Relaxed structures: Fm-3m TiN(100) on Pnnm CaCl2(100)

6 cells of TiN(100) on 2 of CaCl2(100), with [001] along [001]; the film is strained by +1.9% and −2.1% in the plane and +0.3% along its normal. The learned potential PET-MAD placed the film on the substrate, for up to three pairs of terminations. DFT then relaxed up to 6 Å on each side of the interface, with the rest of the substrate held and the rest of the film rigid, and the same atoms of each slab alone.

The interface (12 Ca, 24 Cl, 36 N and 36 Ti atoms), relaxed in r2SCAN+rVV10:
108
Lattice="4.1424 0 0 0 12.9426 0 0 0 44.8" pbc="T T F"
Cl 4.139 2.683 6.505
Cl 4.139 9.155 6.505
Ca 2.068 3.172 8.076
Ca 2.068 9.644 8.076
Cl 2.07 0.932 9.629
Cl 4.141 4.245 9.59
Cl 2.07 7.404 9.629
Cl 4.141 10.716 9.59
Ca 4.14 6.452 11.172
Ca 4.14 12.923 11.172
Cl 2.071 5.391 12.598
Cl 2.071 11.862 12.598
Cl 0 2.155 12.853
Cl 0 8.626 12.853
Ca 2.071 3.236 14.276
Ca 2.071 9.707 14.276
Cl 0 4.316 15.699
Cl 0 10.787 15.699
Cl 2.071 1.081 15.955
Cl 2.071 7.552 15.955
Ca 0 0 17.378
Ca 0 6.471 17.378
Cl 2.071 5.391 18.801
Cl 2.071 11.862 18.801
Cl 0 2.155 19.057
Cl 0 8.626 19.057
Ca 2.071 3.253 20.428
Ca 2.071 9.649 20.565
Cl 2.071 0.918 21.748
Cl 0 4.201 21.924
Cl 0 10.732 22.046
Cl 2.072 7.556 22.451
Ca 0 0.197 23.353
Ca 0.001 6.2 23.812
Cl 2.072 4.855 24.878
Cl 2.071 0.197 25.018
N 4.14 0.433 27.628
N 2.068 2.598 27.617
N 4.14 4.758 27.609
N 2.068 6.924 27.604
N 4.14 9.073 27.607
N 2.068 11.207 27.632
Ti 2.068 0.425 27.733
Ti 2.069 4.769 27.711
Ti 4.14 2.607 27.77
Ti 4.14 6.924 27.768
Ti 2.068 9.068 27.765
Ti 4.14 11.205 27.784
N 2.068 4.75 29.737
N 4.14 6.91 29.745
N 2.069 0.444 29.753
Ti 4.14 0.442 29.777
Ti 2.068 2.592 29.771
N 4.14 2.596 29.75
Ti 4.14 4.754 29.774
Ti 2.068 6.902 29.788
N 2.068 9.069 29.753
Ti 4.14 9.065 29.794
Ti 2.068 11.238 29.794
N 4.14 11.224 29.762
Ti 2.069 0.434 31.845
Ti 4.14 2.603 31.847
Ti 2.069 4.764 31.841
N 4.14 0.44 31.908
N 2.068 2.599 31.905
N 4.14 4.757 31.905
N 2.068 6.911 31.909
Ti 4.14 6.911 31.855
Ti 2.069 9.062 31.857
N 4.14 9.066 31.911
N 2.068 11.22 31.913
Ti 4.14 11.218 31.854
N 2.07 0.439 33.99
Ti 4.14 0.44 34.02
Ti 2.068 2.597 34.02
N 4.141 2.596 33.99
N 2.07 4.753 33.99
Ti 4.14 4.754 34.02
Ti 2.068 6.911 34.02
N 4.141 6.91 33.99
N 2.07 9.067 33.99
Ti 4.14 9.068 34.02
Ti 2.068 11.225 34.02
N 4.141 11.224 33.99
Ti 2.067 0.438 36.102
N 4.14 0.438 36.122
N 2.069 2.595 36.122
Ti 4.139 2.595 36.102
Ti 2.067 4.752 36.102
N 4.14 4.752 36.122
N 2.069 6.909 36.122
Ti 4.139 6.909 36.102
Ti 2.067 9.066 36.102
N 4.14 9.066 36.122
N 2.069 11.223 36.122
Ti 4.139 11.223 36.102
Ti 4.141 0.437 38.104
Ti 2.07 2.594 38.104
Ti 4.141 4.751 38.104
Ti 2.07 6.908 38.104
Ti 4.141 9.065 38.104
Ti 2.07 11.222 38.104
N 2.07 0.441 38.29
N 4.141 2.598 38.29
N 2.07 4.755 38.29
N 4.141 6.912 38.29
N 2.07 9.069 38.29
N 4.141 11.226 38.29

The slab of Pnnm CaCl2(100) alone (12 Ca and 24 Cl atoms), relaxed in r2SCAN+rVV10:
36
Lattice="4.1424 0 0 0 12.9426 0 0 0 32" pbc="T T F"
Cl 4.139 2.683 6.671
Cl 4.139 9.155 6.671
Ca 2.068 3.172 8.242
Ca 2.068 9.644 8.242
Cl 2.07 0.932 9.796
Cl 4.141 4.245 9.757
Cl 2.07 7.404 9.796
Cl 4.141 10.716 9.757
Ca 4.14 6.452 11.339
Ca 4.14 12.923 11.339
Cl 2.071 5.391 12.764
Cl 2.071 11.862 12.764
Cl 0 2.155 13.02
Cl 0 8.626 13.02
Ca 2.071 3.236 14.443
Ca 2.071 9.707 14.443
Cl 0 4.316 15.866
Cl 0 10.787 15.866
Cl 2.071 1.081 16.122
Cl 2.071 7.552 16.122
Ca 0 0 17.545
Ca 0 6.471 17.545
Cl 2.071 5.391 18.968
Cl 2.071 11.862 18.968
Cl 0 2.155 19.224
Cl 0 8.626 19.224
Ca 2.071 3.219 20.65
Ca 2.072 9.691 20.648
Cl 2.075 1.005 22.211
Cl 0.001 4.184 22.18
Cl 2.073 7.476 22.206
Cl 0.001 10.655 22.179
Ca 0.002 6.416 23.736
Ca 0.004 12.883 23.738
Cl 2.073 5.905 25.288
Cl 2.076 12.365 25.288

The strained slab of Fm-3m TiN(100) alone (36 N and 36 Ti atoms), relaxed in r2SCAN+rVV10:
72
Lattice="4.1424 0 0 0 12.9426 0 0 0 24" pbc="T T F"
N 4.14 0.433 6.656
N 2.069 2.591 6.656
N 4.14 4.748 6.656
N 2.069 6.905 6.656
N 4.14 9.062 6.656
N 2.069 11.219 6.656
Ti 2.069 0.433 6.827
Ti 4.14 2.59 6.828
Ti 2.069 4.747 6.827
Ti 4.14 6.905 6.828
Ti 2.069 9.062 6.828
Ti 4.14 11.219 6.828
N 2.069 0.434 8.81
Ti 4.14 0.434 8.845
Ti 2.07 2.591 8.845
N 4.141 2.591 8.81
N 2.069 4.748 8.81
Ti 4.14 4.748 8.845
Ti 2.069 6.905 8.845
N 4.14 6.905 8.81
N 2.069 9.062 8.81
Ti 4.141 9.062 8.845
Ti 2.069 11.22 8.845
N 4.14 11.219 8.81
Ti 2.069 0.433 10.903
Ti 4.14 2.591 10.904
Ti 2.069 4.748 10.903
Ti 4.141 6.905 10.904
Ti 2.07 9.062 10.904
Ti 4.141 11.219 10.904
N 4.141 0.434 10.967
N 2.069 2.591 10.966
N 4.14 4.748 10.966
N 2.07 6.905 10.966
N 4.141 9.062 10.966
N 2.07 11.219 10.966
N 2.07 0.434 13.045
N 4.141 2.591 13.045
N 2.07 4.748 13.045
N 4.141 6.905 13.045
N 2.07 9.062 13.045
N 4.141 11.22 13.045
Ti 4.14 0.435 13.075
Ti 2.069 2.592 13.075
Ti 4.14 4.749 13.075
Ti 2.069 6.906 13.075
Ti 4.14 9.063 13.075
Ti 2.069 11.22 13.075
Ti 2.068 0.433 15.157
N 4.141 0.433 15.177
N 2.069 2.59 15.177
Ti 4.139 2.59 15.157
Ti 2.068 4.747 15.157
N 4.141 4.747 15.177
N 2.069 6.904 15.177
Ti 4.139 6.905 15.157
Ti 2.068 9.062 15.157
N 4.141 9.061 15.177
N 2.069 11.219 15.177
Ti 4.139 11.219 15.157
Ti 4.141 0.432 17.159
Ti 2.07 2.589 17.159
Ti 4.141 4.746 17.159
Ti 2.07 6.903 17.159
Ti 4.141 9.06 17.159
Ti 2.07 11.217 17.159
N 2.071 0.436 17.345
N 4.142 2.593 17.345
N 2.071 4.75 17.345
N 4.142 6.907 17.345
N 2.071 9.064 17.345
N 4.142 11.221 17.345
